Relaxed structures from a DFT study of gaseous C2F5CH2OH; name: 2,2,3,3,3-pentafluoro-1-propanol

They can include metastable forms and fragments. An ion may have rearranged or come apart. Learned potentials proposed many of the starting structures.

The neutral form of the molecule with SMILES OCC(F)(F)C(F)(F)F (3 C, 5 F, 3 H and 1 O atoms, singlet), relaxed in ωB97X-D3(BJ):
12
pbc="F F F"
O -1.334 -0.163 1.384
C -1.14 0.433 0.129
C 0.326 0.486 -0.282
F 1.034 1.203 0.635
F 0.418 1.127 -1.473
C 1.035 -0.881 -0.439
F 1.187 -1.485 0.738
F 2.241 -0.72 -0.987
F 0.311 -1.676 -1.238
H -0.887 0.366 2.053
H -1.687 -0.158 -0.606
H -1.503 1.468 0.087

The cation of the molecule with SMILES OCC(F)(F)C(F)(F)F (3 C, 5 F, 3 H and 1 O atoms, charge +1, doublet), relaxed in ωB97X-D3(BJ):
12
pbc="F F F"
O -0.378 1.315 1.45
C -0.727 1.175 0.204
C 0.63 0.083 -0.682
F 1.753 0.584 -0.293
F 0.379 0.281 -1.935
C 0.355 -1.381 -0.188
F 0.414 -1.401 1.139
F 1.278 -2.164 -0.702
F -0.851 -1.748 -0.591
H -0.76 0.648 2.047
H -1.592 0.556 -0.044
H -0.501 2.052 -0.405

The anion of the molecule with SMILES OCC(F)(F)C(F)(F)F (3 C, 5 F, 3 H and 1 O atoms, charge -1, doublet), relaxed in ωB97X-D3(BJ):
12
pbc="F F F"
O 0.724 -0.916 1.081
C -0.468 -0.238 0.931
C -0.255 0.998 0.114
F 0.212 -3.165 0.648
F 0.21 2.095 0.755
C 0.198 0.993 -1.309
F -0.273 -0.076 -1.963
F 1.54 1.015 -1.467
F -0.256 2.099 -1.97
H 0.508 -2.055 0.862
H -1.235 -0.85 0.428
H -0.905 0.1 1.89

The neutral form of the molecule with SMILES OC[C](F)C(F)(F)F (3 C, 4 F, 3 H and 1 O atoms, doublet), relaxed in ωB97X-D3(BJ):
11
pbc="F F F"
O -1.851 0.621 -0.007
C -1.03 -0.431 0.491
C 0.272 -0.52 -0.219
F 0.23 -1.018 -1.462
C 1.43 0.409 -0.013
F 2.596 -0.195 -0.292
F 1.465 0.823 1.262
F 1.359 1.502 -0.798
H -2.082 0.424 -0.92
H -0.852 -0.213 1.543
H -1.536 -1.401 0.415

The cation of the molecule with SMILES OC[C](F)C(F)(F)F (3 C, 4 F, 3 H and 1 O atoms, charge +1, singlet), relaxed in ωB97X-D3(BJ):
11
pbc="F F F"
O -1.234 0.019 0.7
C -1.1 0.006 -0.815
C -0.025 0.596 -0.032
F 0.043 1.879 0.128
C 1.287 -0.159 0.284
F 2.127 0.024 -0.713
F 1.792 0.278 1.418
F 0.988 -1.464 0.397
H -1.044 -0.855 1.104
H -0.985 -0.99 -1.23
H -1.849 0.666 -1.241

The anion of the molecule with SMILES OC[C](F)C(F)(F)F (3 C, 4 F, 3 H and 1 O atoms, charge -1, singlet), relaxed in ωB97X-D3(BJ):
11
pbc="F F F"
O -1.394 -1.264 1.364
C -0.162 -0.743 0.805
C -0.399 -0.019 -0.474
F -0.255 -0.95 -1.571
C 0.579 1.045 -0.73
F 1.939 0.684 -0.763
F 0.537 2.02 0.223
F 0.414 1.667 -1.931
H -2.054 -0.771 0.859
H 0.289 -0.06 1.536
H 0.505 -1.609 0.68

The neutral form of the molecule with SMILES [CH2]C(F)(F)C(F)(F)F (3 C, 5 F and 2 H atoms, doublet), relaxed in ωB97X-D3(BJ):
10
pbc="F F F"
C -1.16 -0.794 0.363
C -0.433 0.384 -0.161
F -0.76 0.622 -1.46
F -0.733 1.499 0.558
C 1.113 0.231 -0.117
F 1.72 1.311 -0.604
F 1.517 0.046 1.145
F 1.484 -0.831 -0.841
H -1.375 -0.851 1.42
H -1.373 -1.618 -0.304

The cation of the molecule with SMILES [CH2]C(F)(F)C(F)(F)F (3 C, 5 F and 2 H atoms, charge +1, singlet), relaxed in ωB97X-D3(BJ):
10
pbc="F F F"
C -0.405 -0.395 0.373
C -1.152 0.587 -0.411
F -1.508 0.375 -1.588
F -1.455 1.713 0.034
C 1.131 -0.205 0.085
F 1.49 1.031 0.419
F 1.794 -1.084 0.803
F 1.364 -0.394 -1.21
H -0.576 -0.224 1.437
H -0.684 -1.403 0.057

The anion of the molecule with SMILES [CH2]C(F)(F)C(F)(F)F (3 C, 5 F and 2 H atoms, charge -1, singlet), relaxed in ωB97X-D3(BJ):
10
pbc="F F F"
C -0.992 -0.893 0.593
C -0.384 0.252 0.244
F -1.019 1.018 -1.41
F -0.627 1.382 0.95
C 1.032 0.25 -0.311
F 1.469 1.431 -0.755
F 1.918 -0.1 0.681
F 1.203 -0.663 -1.28
H -1.917 -0.856 1.153
H -0.682 -1.821 0.135

The neutral form of the molecule with SMILES [O]CC(F)(F)C(F)(F)F (3 C, 5 F, 2 H and 1 O atoms, doublet), relaxed in ωB97X-D3(BJ):
11
pbc="F F F"
O -1.461 -1.351 0.769
C -1.31 -0.209 0.054
C 0.019 0.524 0.266
F 0.215 0.766 1.58
F -0.051 1.717 -0.382
C 1.265 -0.216 -0.273
F 1.108 -0.457 -1.583
F 1.433 -1.381 0.352
F 2.362 0.521 -0.108
H -1.466 -0.404 -1.019
H -2.114 0.491 0.344

The cation of the molecule with SMILES [O]CC(F)(F)C(F)(F)F (3 C, 5 F, 2 H and 1 O atoms, charge +1, singlet), relaxed in ωB97X-D3(BJ):
11
pbc="F F F"
O -1.098 0.094 0.392
C -1.684 0.565 -0.596
C 0.141 -0.773 0.23
F 0.101 -1.298 -0.971
F 0.02 -1.665 1.16
C 1.364 0.183 0.419
F 1.314 0.724 1.62
F 1.273 1.136 -0.513
F 2.466 -0.513 0.256
H -1.343 0.357 -1.614
H -2.553 1.19 -0.383

The anion of the molecule with SMILES [O]CC(F)(F)C(F)(F)F (3 C, 5 F, 2 H and 1 O atoms, charge -1, singlet), relaxed in ωB97X-D3(BJ):
11
pbc="F F F"
O -0.935 -1.87 0.193
C -1.216 -0.634 -0.192
C -0.208 0.429 0.299
F -0.24 0.592 1.657
F -0.494 1.672 -0.234
C 1.273 0.156 -0.058
F 1.412 -0.096 -1.37
F 1.804 -0.852 0.624
F 2.037 1.25 0.208
H -1.243 -0.45 -1.304
H -2.19 -0.198 0.179

The neutral form of the molecule with SMILES O[CH]C(F)(F)C(F)(F)F (3 C, 5 F, 2 H and 1 O atoms, doublet), relaxed in ωB97X-D3(BJ):
11
pbc="F F F"
O -2.046 -0.998 0.578
C -1.03 -0.637 -0.228
C -0.051 0.359 0.261
F 0.173 0.169 1.596
F -0.496 1.652 0.136
C 1.31 0.282 -0.469
F 1.887 -0.903 -0.259
F 2.134 1.236 -0.039
F 1.126 0.436 -1.787
H -1.816 -0.804 1.497
H -1.191 -0.793 -1.285

The cation of the molecule with SMILES O[CH]C(F)(F)C(F)(F)F (3 C, 5 F, 2 H and 1 O atoms, charge +1, singlet), relaxed in ωB97X-D3(BJ):
11
pbc="F F F"
O -1.679 -1.252 0.562
C -1.132 -0.48 -0.24
C -0.092 0.548 0.235
F -0.008 0.439 1.571
F -0.55 1.748 -0.111
C 1.295 0.251 -0.418
F 1.603 -1.015 -0.123
F 2.201 1.072 0.049
F 1.169 0.378 -1.734
H -1.372 -1.14 1.496
H -1.435 -0.551 -1.288

The anion of the molecule with SMILES O[CH]C(F)(F)C(F)(F)F (3 C, 5 F, 2 H and 1 O atoms, charge -1, singlet), relaxed in ωB97X-D3(BJ):
11
pbc="F F F"
O -1.853 0.15 0.604
C -0.706 -0.104 0.105
C 0.451 0.57 0.338
F 0.503 1.652 1.181
F -3.51 -1.378 -0.213
C 1.765 0.268 -0.239
F 2.731 0.005 0.696
F 2.299 1.3 -0.966
F 1.74 -0.8 -1.065
H -2.813 -0.713 0.149
H -0.607 -0.95 -0.59
